Relaxed structures from a DFT study of SiHCl3 adsorbed on bare monoclinic ZrO2(-111)

They can include metastable forms and reference structures, such as a clean host or a free molecule. Learned potentials proposed many of the starting structures, and made any amorphous part.

A slab (Cl3HO72SiZr36), relaxed in r2SCAN+rVV10 with the first 36 atoms held:
113
Lattice="11.9703 0 0 -4.9808 11.1149 0 0 0 30" pbc="T T F"
O 8.003 3.232 5
O 2.352 6.937 5
O -3.298 10.642 5
O 10.682 0.442 5.446
O 5.032 4.147 5.446
O -0.619 7.852 5.446
O 4.436 0.532 5.537
O -1.214 4.237 5.537
O 5.106 7.942 5.537
O 8.232 0.659 5.926
Zr 9.528 2.347 5.899
O 2.582 4.364 5.926
Zr 3.877 6.052 5.899
O -3.069 8.069 5.926
Zr -1.773 9.757 5.899
O 1.8 2.027 6.142
O 8.12 5.732 6.142
O 2.47 9.437 6.142
Zr 3.832 2.599 6.155
Zr -1.819 6.304 6.155
Zr 4.501 10.009 6.155
Zr 6.307 0.128 6.431
Zr 0.589 0.353 6.428
Zr 0.657 3.833 6.431
Zr 6.909 4.058 6.428
Zr 6.976 7.538 6.431
Zr 1.258 7.763 6.428
O 5.876 2.143 6.948
O 0.226 5.848 6.948
O 6.546 9.553 6.948
O -0.562 2.257 7.149
O 5.758 5.962 7.149
O 0.108 9.667 7.149
O 8.593 3.098 7.498
O 2.943 6.803 7.498
O -2.708 10.508 7.498
O 3.775 2.976 8.124
O -1.873 6.656 8.139
O 4.446 10.384 8.141
O 6.699 0.209 8.51
O 1.039 3.921 8.514
O 7.367 7.63 8.509
O 0.245 0.313 8.737
O 6.554 4.009 8.736
O 0.922 7.722 8.737
Zr -0.108 5.776 9.049
Zr 6.204 9.486 9.046
Zr 5.555 2.065 9.053
O 4.254 0.462 9.167
O -1.395 4.177 9.24
O 4.913 7.889 9.169
Zr -0.293 2.307 9.315
Zr 6.056 6.001 9.298
Zr 0.397 9.706 9.288
Zr 8.593 3.597 9.521
Zr 2.972 7.329 9.52
Zr -2.672 11.001 9.48
O 9.748 1.728 9.605
O 4.109 5.433 9.645
O -1.56 9.133 9.595
Zr 2.807 3.854 9.731
Zr 8.442 0.149 9.782
Zr -2.858 7.532 9.76
O 1.776 1.888 10.068
O 8.117 5.592 10.061
O 2.46 9.318 10.086
O 7.306 1.978 10.285
O 1.651 5.695 10.302
O -3.997 9.4 10.294
O 4.467 2.854 10.624
O -1.061 6.677 10.659
O 5.243 10.36 10.671
O 6.137 6.665 11.268
O 0.428 10.22 11.311
O -0.225 2.783 11.388
O -2.361 11.076 11.619
O 8.966 3.627 11.666
O 3.247 7.369 11.653
O 8.118 0.095 11.898
O 2.465 3.756 11.855
O -3.173 7.473 11.856
O 6.453 3.943 12.14
Zr 1.56 1.767 12.225
Zr 7.732 5.544 12.39
Zr 2.043 5.768 12.387
Zr 2.131 9.265 12.377
Zr -3.591 9.477 12.371
Zr 7.696 2.104 12.483
Zr 4.536 3.348 12.579
Zr -1.112 7.022 12.633
Zr 5.228 10.734 12.645
O 0.3 0.203 12.677
O 0.919 7.57 12.703
O 5.757 1.598 12.873
Zr -1.31 3.585 12.899
O 0.115 5.19 12.872
Zr 5.145 7.298 12.865
O 6.487 8.978 12.946
Zr -0.481 10.984 12.915
O 9.775 1.612 13.161
O 3.987 5.388 13.152
O -2.307 5.497 13.278
O -1.72 9.103 13.254
O 4.007 9.173 13.338
O 3.299 1.746 13.35
O 6.619 6.34 13.787
O 1.036 10.108 13.806
O 0.509 2.662 13.935
Cl 7.885 3.342 14.675
Si 0.787 3.145 15.43
Cl 2.211 4.629 15.512
Cl -0.999 3.98 16.016
H 1.193 2.095 16.371

A slab (Cl3HO72SiZr36), relaxed in r2SCAN+rVV10 with the first 36 atoms held:
113
Lattice="11.9703 0 0 -4.9808 11.1149 0 0 0 30" pbc="T T F"
O 8.003 3.232 5
O 2.352 6.937 5
O -3.298 10.642 5
O 10.682 0.442 5.446
O 5.032 4.147 5.446
O -0.619 7.852 5.446
O 4.436 0.532 5.537
O -1.214 4.237 5.537
O 5.106 7.942 5.537
O 8.232 0.659 5.926
Zr 9.528 2.347 5.899
O 2.582 4.364 5.926
Zr 3.877 6.052 5.899
O -3.069 8.069 5.926
Zr -1.773 9.757 5.899
O 1.8 2.027 6.142
O 8.12 5.732 6.142
O 2.47 9.437 6.142
Zr 3.832 2.599 6.155
Zr -1.819 6.304 6.155
Zr 4.501 10.009 6.155
Zr 6.307 0.128 6.431
Zr 0.589 0.353 6.428
Zr 0.657 3.833 6.431
Zr 6.909 4.058 6.428
Zr 6.976 7.538 6.431
Zr 1.258 7.763 6.428
O 5.876 2.143 6.948
O 0.226 5.848 6.948
O 6.546 9.553 6.948
O -0.562 2.257 7.149
O 5.758 5.962 7.149
O 0.108 9.667 7.149
O 8.593 3.098 7.498
O 2.943 6.803 7.498
O -2.708 10.508 7.498
O 3.768 2.963 8.143
O -1.877 6.656 8.133
O 4.445 10.358 8.135
O 6.694 0.203 8.512
O 1.053 3.923 8.519
O 7.352 7.624 8.506
O 0.249 0.312 8.737
O 6.559 4.011 8.735
O 0.916 7.703 8.742
Zr 6.209 9.478 9.046
Zr 5.533 2.071 9.052
Zr -0.104 5.769 9.054
O 4.255 0.466 9.194
O -1.395 4.178 9.203
O 4.914 7.885 9.235
Zr -0.274 2.296 9.289
Zr 6.046 5.995 9.295
Zr 0.393 9.69 9.287
Zr 8.616 3.613 9.51
Zr 2.965 7.288 9.532
Zr -2.679 11.024 9.51
O 9.738 1.722 9.59
O 4.089 5.426 9.61
O -1.563 9.131 9.587
Zr 8.449 0.131 9.743
Zr -2.857 7.537 9.743
Zr 2.812 3.83 9.796
O 1.784 1.906 10.101
O 8.1 5.598 10.066
O 2.466 9.275 10.086
O 7.3 1.988 10.28
O 1.639 5.679 10.336
O -4.007 9.386 10.284
O -1.108 6.661 10.646
O 4.558 2.917 10.669
O 5.249 10.375 10.66
O -0.273 2.775 11.31
O 6.075 6.504 11.307
O 0.419 10.185 11.305
O 8.909 3.641 11.645
O -2.387 11.018 11.619
O 3.26 7.298 11.746
O 8.11 0.07 11.829
O 2.518 3.792 11.939
O -3.198 7.469 11.856
Zr 1.424 1.853 12.386
Zr 7.689 2.066 12.356
Zr 7.72 5.542 12.383
Zr 2.107 9.25 12.372
Zr -3.591 9.493 12.357
Zr 1.966 5.778 12.457
O 6.55 3.847 12.629
Zr -1.181 7.003 12.627
O 0.855 7.577 12.62
Zr 5.185 10.783 12.63
O 0.246 0.188 12.669
Zr 4.546 3.179 12.707
O 0.042 5.238 12.746
O 5.775 1.48 12.849
Zr -1.214 3.555 12.897
Zr 5.18 7.414 12.882
O 6.455 8.998 12.88
Zr -0.528 10.907 12.909
O 3.3 1.638 13.323
O 9.556 1.672 13.265
O -1.744 9.071 13.271
O 4.001 9.256 13.309
O 4.061 5.308 13.379
O -2.368 5.46 13.364
O 0.334 2.707 13.797
O 6.621 6.373 13.814
O 1.02 10.049 13.803
H 4.219 7.146 14.726
Si 4.132 5.647 15.046
Cl 1.996 5.6 15.263
Cl 4.739 3.555 15.385
Cl 4.822 6.146 16.953

A slab (Cl3HO72SiZr36), relaxed in r2SCAN+rVV10 with the first 36 atoms held:
113
Lattice="11.9703 0 0 -4.9808 11.1149 0 0 0 30" pbc="T T F"
O 8.003 3.232 5
O 2.352 6.937 5
O -3.298 10.642 5
O 10.682 0.442 5.446
O 5.032 4.147 5.446
O -0.619 7.852 5.446
O 4.436 0.532 5.537
O -1.214 4.237 5.537
O 5.106 7.942 5.537
O 8.232 0.659 5.926
Zr 9.528 2.347 5.899
O 2.582 4.364 5.926
Zr 3.877 6.052 5.899
O -3.069 8.069 5.926
Zr -1.773 9.757 5.899
O 1.8 2.027 6.142
O 8.12 5.732 6.142
O 2.47 9.437 6.142
Zr 3.832 2.599 6.155
Zr -1.819 6.304 6.155
Zr 4.501 10.009 6.155
Zr 6.307 0.128 6.431
Zr 0.589 0.353 6.428
Zr 0.657 3.833 6.431
Zr 6.909 4.058 6.428
Zr 6.976 7.538 6.431
Zr 1.258 7.763 6.428
O 5.876 2.143 6.948
O 0.226 5.848 6.948
O 6.546 9.553 6.948
O -0.562 2.257 7.149
O 5.758 5.962 7.149
O 0.108 9.667 7.149
O 8.593 3.098 7.498
O 2.943 6.803 7.498
O -2.708 10.508 7.498
O 3.771 2.948 8.142
O -1.877 6.662 8.142
O 4.435 10.341 8.132
O 6.686 0.214 8.503
O 1.045 3.918 8.515
O 7.36 7.614 8.521
O 0.244 0.304 8.734
O 6.567 4.014 8.739
O 0.911 7.709 8.735
Zr 5.534 2.067 9.051
Zr -0.115 5.778 9.055
Zr 6.222 9.477 9.058
O 4.25 0.475 9.224
O -1.394 4.177 9.207
Zr -0.272 2.288 9.288
Zr 6.035 5.995 9.319
O 4.934 7.876 9.275
Zr 0.398 9.701 9.286
Zr 8.622 3.588 9.486
Zr 2.961 7.303 9.513
Zr -2.69 11.004 9.528
O 9.734 1.73 9.566
O 4.072 5.426 9.571
O -1.551 9.132 9.592
Zr 8.445 0.13 9.741
Zr 2.799 3.829 9.765
Zr -2.844 7.56 9.771
O 1.788 1.881 10.081
O 8.124 5.59 10.075
O 2.448 9.294 10.066
O 7.292 1.974 10.289
O 1.646 5.684 10.311
O -3.989 9.389 10.292
O 5.228 10.421 10.618
O 4.587 2.975 10.675
O -1.082 6.659 10.678
O -0.252 2.782 11.311
O 0.416 10.216 11.303
O 6.038 6.309 11.379
O 8.884 3.619 11.619
O 3.273 7.337 11.668
O -2.428 11.022 11.687
O 8.111 0.05 11.841
O 2.47 3.746 11.866
O -3.206 7.441 11.874
Zr 7.841 5.441 12.248
Zr 1.44 1.811 12.375
Zr 7.679 2.05 12.38
Zr 2.03 5.747 12.399
Zr 2.078 9.257 12.371
O 6.327 8.846 12.523
Zr -3.637 9.454 12.455
O 0.9 7.565 12.632
Zr 5.168 10.69 12.608
O 0.196 0.132 12.653
Zr 4.524 3.298 12.663
Zr -1.134 6.999 12.671
O 6.583 3.87 12.764
O 5.755 1.53 12.85
Zr -1.17 3.513 12.922
O 0.136 5.227 12.935
Zr 5.041 7.295 12.888
Zr -0.53 10.948 12.906
O 9.557 1.664 13.246
O -1.677 9.037 13.204
O 3.319 1.745 13.345
O -2.318 5.381 13.261
O 3.92 5.366 13.29
O 3.957 9.177 13.331
O 0.354 2.633 13.805
O 1.008 10.082 13.8
O 6.852 6.4 13.875
H 5.496 7.874 14.865
Cl 7.616 9.348 15.17
Si 6.881 7.228 15.292
Cl 8.833 6.65 15.941
Cl 5.909 6.525 16.979

A slab (Cl3HO72SiZr36), relaxed in r2SCAN+rVV10 with the first 36 atoms held:
113
Lattice="11.9703 0 0 -4.9808 11.1149 0 0 0 30" pbc="T T F"
O 8.003 3.232 5
O 2.352 6.937 5
O -3.298 10.642 5
O 10.682 0.442 5.446
O 5.032 4.147 5.446
O -0.619 7.852 5.446
O 4.436 0.532 5.537
O -1.214 4.237 5.537
O 5.106 7.942 5.537
O 8.232 0.659 5.926
Zr 9.528 2.347 5.899
O 2.582 4.364 5.926
Zr 3.877 6.052 5.899
O -3.069 8.069 5.926
Zr -1.773 9.757 5.899
O 1.8 2.027 6.142
O 8.12 5.732 6.142
O 2.47 9.437 6.142
Zr 3.832 2.599 6.155
Zr -1.819 6.304 6.155
Zr 4.501 10.009 6.155
Zr 6.307 0.128 6.431
Zr 0.589 0.353 6.428
Zr 0.657 3.833 6.431
Zr 6.909 4.058 6.428
Zr 6.976 7.538 6.431
Zr 1.258 7.763 6.428
O 5.876 2.143 6.948
O 0.226 5.848 6.948
O 6.546 9.553 6.948
O -0.562 2.257 7.149
O 5.758 5.962 7.149
O 0.108 9.667 7.149
O 8.593 3.098 7.498
O 2.943 6.803 7.498
O -2.708 10.508 7.498
O 3.773 2.953 8.135
O -1.88 6.659 8.138
O 4.45 10.384 8.134
O 6.696 0.219 8.513
O 1.044 3.915 8.514
O 7.367 7.628 8.511
O 0.242 0.312 8.741
O 6.561 4.011 8.729
O 0.912 7.72 8.742
Zr 5.54 2.064 9.044
Zr -0.107 5.781 9.04
Zr 6.22 9.481 9.062
O 4.25 0.471 9.201
O -1.395 4.172 9.204
O 4.918 7.883 9.17
Zr -0.285 2.297 9.312
Zr 6.044 6.005 9.28
Zr 0.394 9.716 9.316
Zr 8.614 3.618 9.5
Zr 2.969 7.326 9.518
Zr -2.687 10.984 9.502
O 9.749 1.728 9.634
O 4.092 5.432 9.604
O -1.554 9.128 9.593
Zr 2.808 3.853 9.74
Zr 8.456 0.117 9.758
Zr -2.863 7.552 9.775
O 1.791 1.878 10.079
O 8.091 5.601 10.064
O 2.447 9.309 10.076
O 7.303 1.99 10.293
O 1.648 5.689 10.291
O -3.991 9.398 10.301
O 4.572 2.954 10.649
O -1.093 6.628 10.657
O 5.19 10.301 10.657
O 6.065 6.553 11.294
O 0.433 10.244 11.337
O -0.205 2.845 11.363
O 8.938 3.672 11.637
O 3.272 7.344 11.645
O -2.354 11.071 11.65
O 2.46 3.748 11.835
O 8.128 0.063 11.874
O -3.219 7.479 11.866
Zr 1.553 1.745 12.24
O 0.18 0.221 12.353
Zr 7.67 2.068 12.359
Zr 7.74 5.595 12.362
Zr 2.05 5.753 12.372
Zr 2.102 9.255 12.382
Zr -3.574 9.501 12.474
Zr 4.539 3.341 12.623
O 6.564 3.893 12.591
Zr -1.099 6.993 12.624
Zr 5.195 10.729 12.648
O 0.932 7.536 12.657
O 5.79 1.554 12.942
Zr -1.3 3.609 12.851
Zr 5.132 7.302 12.895
O 6.455 8.987 12.901
O 0.152 5.15 12.961
O -1.538 8.95 13.024
Zr -0.525 10.947 12.997
O 9.582 1.73 13.206
O 3.348 1.824 13.286
O 3.915 5.367 13.257
O -2.342 5.453 13.316
O 3.988 9.156 13.345
O 6.645 6.385 13.796
O 1.034 10.067 13.833
O 0.344 2.444 13.947
Cl -2.906 10.708 14.728
Si -0.123 1.962 15.398
Cl 10.835 0.148 15.502
Cl 10.42 3.425 15.85
H 0.879 1.962 16.463
